Relaxed surfaces of EuScS2 (R-3m)

Miller indices refer to the conventional cell with roughly a = 3.9 Å, c = 19.3 Å. A slab's termination, or an adsorbate's site, needn't be the most stable one. Unless it was free, the lattice is the bulk crystal's, which may come from another functional.

A (10-14) slab (8 Eu, 16 S and 8 Sc atoms), relaxed in r2SCAN:
32
Lattice="3.8618 0 0 0 15.7022 0 0 0 23.928" pbc="T T F"
S 1.931 2.155 7.659
S 1.931 10.006 7.659
Eu 0 7.821 7.845
Eu 0 15.672 7.845
S 1.931 5.691 7.854
S 1.931 13.542 7.854
Sc 0 3.922 8.091
Sc 0 11.773 8.091
Eu 1.931 1.877 10.576
S 0 4.003 10.557
Sc 1.931 5.821 10.615
Eu 1.931 9.729 10.576
S 0 11.854 10.557
Sc 1.931 13.673 10.615
S 0 7.623 10.657
S 0 15.474 10.657
S 1.931 5.927 13.271
Sc 0 7.728 13.313
S 1.931 13.778 13.271
Sc 0 15.579 13.313
S 1.931 1.696 13.371
Eu 0 3.821 13.352
S 1.931 9.547 13.371
Eu 0 11.672 13.352
Sc 1.931 1.777 15.837
Sc 1.931 9.628 15.837
S 0 0.008 16.074
Eu 1.931 5.729 16.083
S 0 7.859 16.074
Eu 1.931 13.58 16.083
S 0 3.543 16.269
S 0 11.394 16.269

A (10-17) slab (10 Eu, 20 S and 10 Sc atoms), relaxed in r2SCAN:
40
Lattice="3.8618 0 0 0 20.2635 0 0 0 26.125" pbc="T T F"
Eu 1.931 4.807 7.805
S 0 2.843 8.374
S 1.931 13.083 8.514
Sc 0 11.542 9.035
Sc 1.931 1.206 9.057
S 1.931 9.663 9.139
S 0 19.671 9.089
Eu 0 7.587 9.737
Eu 1.931 17.633 9.817
S 1.931 5.538 10.532
S 0 15.672 10.53
Sc 1.931 13.94 10.926
Sc 0 3.753 10.955
S 1.931 2.001 11.403
S 0 12.166 11.434
Eu 0 20.232 11.945
Eu 1.931 10.106 12.005
S 0 8.097 12.611
S 1.931 18.23 12.618
Sc 1.931 6.354 13.063
Sc 0 16.486 13.063
S 0 4.611 13.515
S 1.931 14.742 13.508
Eu 1.931 2.603 14.121
Eu 0 12.74 14.181
S 0 0.543 14.693
S 1.931 10.707 14.723
Sc 0 8.955 15.171
Sc 1.931 19.032 15.201
S 1.931 7.171 15.595
S 0 17.3 15.597
Eu 1.931 15.339 16.31
Eu 0 5.121 16.389
S 1.931 3.045 16.987
S 0 13.3 17.037
Sc 0 1.167 17.091
Sc 1.931 11.502 17.07
S 1.931 19.889 17.612
S 0 9.865 17.753
Eu 1.931 7.901 18.321

A (10-17) slab (10 Eu, 20 S and 10 Sc atoms), relaxed in r2SCAN with the first 14 atoms held:
40
Lattice="3.8618 0 0 0 20.2635 0 0 0 25.4492" pbc="T T F"
Sc 0 8.93 10.93
Sc 1.931 19.062 10.93
S 1.931 7.159 11.32
S 0 17.291 11.32
Eu 0 5.152 11.996
Eu 1.931 15.284 11.996
S 1.931 3.145 12.672
S 0 13.277 12.672
Sc 0 1.374 13.063
Sc 1.931 11.506 13.063
S 0 9.735 13.453
S 1.931 19.867 13.453
Eu 1.931 7.728 14.129
Eu 0 17.86 14.129
Eu 1.931 10.014 7.789
Eu 0 20.146 7.789
S 0 8.037 8.321
S 1.931 18.169 8.321
Sc 1.931 6.394 8.993
Sc 0 16.525 8.993
S 0 4.626 9.113
S 1.931 14.758 9.113
Eu 1.931 2.603 9.791
Eu 0 12.734 9.791
S 0 0.571 10.524
S 1.931 10.702 10.524
S 0 5.692 14.735
S 1.931 15.824 14.735
Sc 1.931 3.919 15.25
Sc 0 14.05 15.25
S 0 2.165 15.614
S 1.931 12.297 15.614
Eu 1.931 0.176 16.273
Eu 0 10.308 16.273
S 1.931 8.253 16.989
S 0 18.385 16.989
Sc 0 6.364 17.12
Sc 1.931 16.496 17.12
S 1.931 4.822 17.643
S 0 14.954 17.643
